Relaxed structures: I-42d AgGaTe2(110) on P21/m HfS3(001)

2 cells of AgGaTe2(110) on 6 of HfS3(001), with [1-10] along [1-20]; the film is strained by +3.3% and −1.5% in the plane and −1.2% along its normal. The learned potential PET-MAD placed the film on the substrate, for up to three pairs of terminations. DFT then relaxed up to 6 Å on each side of the interface, with the rest of the substrate held and the rest of the film rigid, and the same atoms of each slab alone.

The interface (20 Ag, 20 Ga, 36 Hf, 108 S and 40 Te atoms), relaxed in r2SCAN+rVV10:
224
Lattice="7.1818 5.0957 0 -7.1818 10.1914 0 0 0 61.44" pbc="T T F"
S 0.893 1.917 6.969
S -2.692 4.937 6.959
S 0.899 4.937 6.959
S 4.49 4.937 6.959
S -2.698 7.013 6.969
S 0.893 7.013 6.969
S 4.484 7.013 6.969
S -6.282 10.032 6.959
S -2.692 10.032 6.959
S 0.899 10.032 6.959
S -2.698 12.108 6.969
S 0.893 12.108 6.969
Hf -0.899 5.973 8.518
Hf 2.691 5.973 8.518
Hf 6.282 5.973 8.518
Hf -4.49 11.069 8.518
Hf -0.899 11.069 8.518
Hf 2.691 11.069 8.518
S -0.899 3.425 9.419
S 2.692 3.425 9.419
S -4.49 8.521 9.419
S -0.899 8.521 9.419
S 2.692 8.521 9.419
S -0.899 13.617 9.419
S 0.897 0.874 10.366
S -2.694 5.97 10.366
S 0.897 5.97 10.366
S 4.488 5.97 10.366
S -2.694 11.066 10.366
S 0.897 11.066 10.366
Hf 0.898 3.424 11.264
Hf 4.489 3.424 11.264
Hf -2.693 8.519 11.264
Hf 0.898 8.519 11.264
Hf 4.489 8.519 11.264
Hf 0.898 13.615 11.264
S -0.898 2.38 12.809
S 2.693 2.38 12.809
S -0.898 4.452 12.824
S 2.693 4.452 12.824
S -4.489 7.475 12.809
S -0.898 7.475 12.809
S 2.693 7.475 12.809
S -4.489 9.548 12.824
S -0.898 9.548 12.824
S 2.693 9.548 12.824
S -0.898 12.571 12.809
S -0.898 14.644 12.824
S 0.898 1.025 15.867
S 0.898 3.098 15.882
S -2.693 6.121 15.867
S 0.898 6.121 15.867
S 4.489 6.121 15.867
S -2.693 8.193 15.882
S 0.898 8.193 15.882
S 4.489 8.193 15.882
S -2.693 11.216 15.867
S 0.898 11.216 15.867
S -2.693 13.289 15.882
S 0.898 13.289 15.882
Hf -0.898 2.054 17.427
Hf 2.693 2.054 17.427
Hf -4.489 7.149 17.427
Hf -0.898 7.149 17.427
Hf 2.693 7.149 17.427
Hf -0.898 12.245 17.427
S -0.898 4.603 18.329
S 2.693 4.603 18.329
S 6.284 4.603 18.329
S -4.489 9.698 18.329
S -0.898 9.698 18.329
S 2.693 9.698 18.329
S 0.898 2.053 19.281
S -2.693 7.149 19.281
S 0.898 7.149 19.281
S 4.489 7.149 19.281
S -2.693 12.245 19.281
S 0.898 12.245 19.281
Hf -2.693 4.602 20.182
Hf 0.898 4.602 20.182
Hf 4.489 4.602 20.182
Hf -6.284 9.698 20.182
Hf -2.693 9.698 20.182
Hf 0.898 9.698 20.182
S -0.898 3.558 21.728
S 2.693 3.558 21.728
S -0.898 5.631 21.743
S 2.693 5.631 21.743
S 6.284 5.631 21.743
S -4.489 8.654 21.728
S -0.898 8.654 21.728
S 2.693 8.654 21.728
S -4.489 10.727 21.743
S -0.898 10.727 21.743
S 2.693 10.727 21.743
S -0.898 13.75 21.728
S 0.898 2.203 24.785
S -2.693 4.276 24.801
S 0.898 4.276 24.801
S 4.489 4.276 24.801
S -2.693 7.299 24.785
S 0.898 7.299 24.785
S 4.489 7.299 24.785
S -6.284 9.372 24.801
S -2.693 9.372 24.801
S 0.898 9.372 24.801
S -2.693 12.395 24.785
S 0.898 12.395 24.785
Hf -0.898 3.232 26.346
Hf 2.693 3.232 26.346
Hf -4.489 8.328 26.346
Hf -0.898 8.328 26.346
Hf 2.693 8.328 26.346
Hf -0.898 13.424 26.346
S 6.276 5.782 27.25
S -4.491 10.876 27.241
S -0.898 10.876 27.241
S 2.697 10.88 27.245
S -0.896 5.783 27.252
S 2.697 5.78 27.253
S 0.897 3.233 28.2
S 4.488 3.235 28.201
S -2.693 8.329 28.203
S 0.895 8.33 28.199
S 4.491 8.328 28.202
S 0.899 13.425 28.2
Hf 0.893 0.678 29.096
Hf -2.694 5.783 29.106
Hf 0.904 5.785 29.108
Hf 4.488 5.781 29.117
Hf -2.695 10.88 29.094
Hf 0.898 10.885 29.094
S -0.889 4.738 30.648
S 2.695 6.832 30.65
S -4.478 9.847 30.648
S 2.675 9.825 30.614
S -4.507 11.926 30.616
S -0.898 11.925 30.642
S -0.891 1.719 30.673
S 6.284 4.734 30.672
S 2.691 4.753 30.69
S -4.487 6.808 30.687
S -0.9 6.816 30.679
S -0.894 9.846 30.659
Te 4.429 8.923 33.621
Te -2.739 11.564 33.72
Te 1.024 6.471 34.098
Te -6.121 9.049 34.081
Ag -1.651 6.047 34.652
Ga 2.174 8.744 34.694
Ga -5.011 11.328 34.73
Ag -1.602 13.806 34.66
Ag -2.074 2.958 36.116
Ag -2.035 10.531 36.144
Te 0.776 2.745 36.208
Te 0.808 10.381 36.174
Ga 1.76 5.202 36.274
Ga -5.414 7.755 36.259
Te 4.395 5.322 36.404
Te -2.776 7.825 36.375
Te 0.81 6.48 38.406
Te 0.812 14.112 38.398
Ag 1.732 1.433 38.471
Ga 5.359 4.027 38.494
Ga -1.822 6.577 38.496
Ag 1.724 9.089 38.463
Te -2.683 4.079 38.572
Te -2.677 11.713 38.567
Te 4.514 5.324 40.627
Te -2.668 7.871 40.627
Ga -1.831 2.734 40.702
Ag 1.757 5.278 40.697
Ag -5.425 7.826 40.697
Ga -1.83 10.377 40.702
Te 0.806 2.685 40.775
Te 0.805 10.329 40.775
Te -2.784 3.968 42.834
Te -2.785 11.611 42.834
Ga 1.762 1.459 42.911
Ag 5.354 4.01 42.906
Ag -1.828 6.558 42.906
Ga 1.762 9.103 42.911
Te 0.93 6.595 42.982
Te -6.252 9.143 42.982
Te 0.923 2.776 45.043
Te 0.923 10.419 45.043
Ag -1.834 2.73 45.113
Ga 1.76 5.282 45.117
Ga -5.421 7.829 45.117
Ag -1.834 10.374 45.113
Te 4.396 5.233 45.191
Te -2.785 7.781 45.191
Te 0.806 6.516 47.249
Te -6.375 9.063 47.249
Ag 1.763 1.462 47.322
Ga 5.353 4.007 47.327
Ga -1.829 6.555 47.327
Ag 1.763 9.105 47.322
Te -2.661 4.047 47.398
Te -2.661 11.691 47.398
Ga -1.831 2.734 49.533
Ag 1.757 5.278 49.528
Te 4.514 5.324 49.458
Ag -5.425 7.826 49.528
Te -2.668 7.871 49.458
Ga -1.83 10.377 49.533
Te 0.806 2.685 49.606
Te 0.805 10.329 49.606
Te -2.786 4.044 51.613
Te -2.786 11.688 51.613
Ga 1.766 1.37 51.712
Ga 1.766 9.013 51.712
Te 0.794 6.55 51.816
Te -6.388 9.098 51.816
Ag 5.106 4.249 51.97
Ag -2.076 6.797 51.97
Ga 2.15 4.919 53.334
Ag 5.49 7.28 53.275
Ga -5.031 7.467 53.334
Ag -1.692 9.828 53.275
Te 1.016 2.633 53.883
Te 1.016 10.277 53.883
Te 4.37 5.134 54.489
Te -2.812 7.682 54.489

The strained slab of I-42d AgGaTe2(110) alone (20 Ag, 20 Ga and 40 Te atoms), relaxed in r2SCAN+rVV10:
80
Lattice="7.1818 5.0957 0 -7.1818 10.1914 0 0 0 34.56" pbc="T T F"
Te 4.331 8.985 6.824
Te -2.854 11.531 6.822
Te 0.983 6.467 7.41
Te -6.203 9.015 7.411
Ag -1.69 5.997 8.026
Ga 2.123 8.75 7.98
Ga -5.062 11.297 7.979
Ag -1.694 13.636 8.028
Ag -2.087 2.988 9.306
Ag -2.09 10.633 9.305
Te 0.767 2.731 9.492
Te 0.766 10.374 9.49
Ga 1.75 5.192 9.567
Ga -5.431 7.74 9.567
Te 4.386 5.318 9.669
Te -2.795 7.867 9.669
Te 0.793 6.477 11.692
Te 0.794 14.12 11.692
Ag 1.733 1.433 11.764
Ga 5.342 4.037 11.772
Te -2.679 4.071 11.82
Ga -1.84 6.585 11.772
Ag 1.731 9.078 11.762
Te -2.677 11.714 11.82
Te 4.495 5.328 13.907
Te -2.687 7.876 13.907
Ga -1.849 2.738 13.982
Ag 1.739 5.282 13.977
Ag -5.443 7.83 13.977
Ga -1.849 10.382 13.982
Te 0.787 2.69 14.055
Te 0.787 10.333 14.055
Te 4.379 9.068 16.113
Te -2.803 11.616 16.113
Ga 1.743 1.464 16.191
Ag 5.335 4.014 16.186
Ag -1.847 6.562 16.186
Ga 1.743 9.107 16.191
Te 0.911 6.599 16.262
Te -6.27 9.147 16.262
Te 0.904 2.78 18.322
Te 0.904 10.424 18.322
Ag -1.852 2.735 18.392
Ga 1.742 5.286 18.397
Ga -5.44 7.834 18.397
Ag -1.852 10.378 18.392
Te 4.378 5.238 18.47
Te -2.804 7.786 18.47
Te 0.788 6.52 20.529
Te 0.788 14.164 20.529
Ag 1.744 1.466 20.601
Ga 5.334 4.011 20.606
Ga -1.848 6.559 20.606
Ag 1.744 9.11 20.601
Te -2.679 4.051 20.677
Te -2.679 11.695 20.677
Te 4.495 5.328 22.738
Te -2.687 7.876 22.738
Ga -1.849 2.738 22.813
Ag 1.739 5.282 22.808
Ag -5.443 7.83 22.808
Ga -1.849 10.382 22.813
Te 0.787 2.69 22.886
Te 0.787 10.333 22.886
Te -2.804 4.049 24.892
Te -2.804 11.692 24.892
Ga 1.747 1.374 24.992
Ga 1.747 9.018 24.992
Te 0.775 6.554 25.096
Te -6.407 9.102 25.096
Ag 5.088 4.253 25.25
Ag -2.094 6.801 25.25
Ga 2.132 4.924 26.614
Ag 5.471 7.285 26.555
Ga -5.05 7.472 26.614
Ag -1.71 9.833 26.555
Te 0.998 2.638 27.163
Te 0.998 10.281 27.163
Te 4.351 5.138 27.769
Te -2.83 7.686 27.769
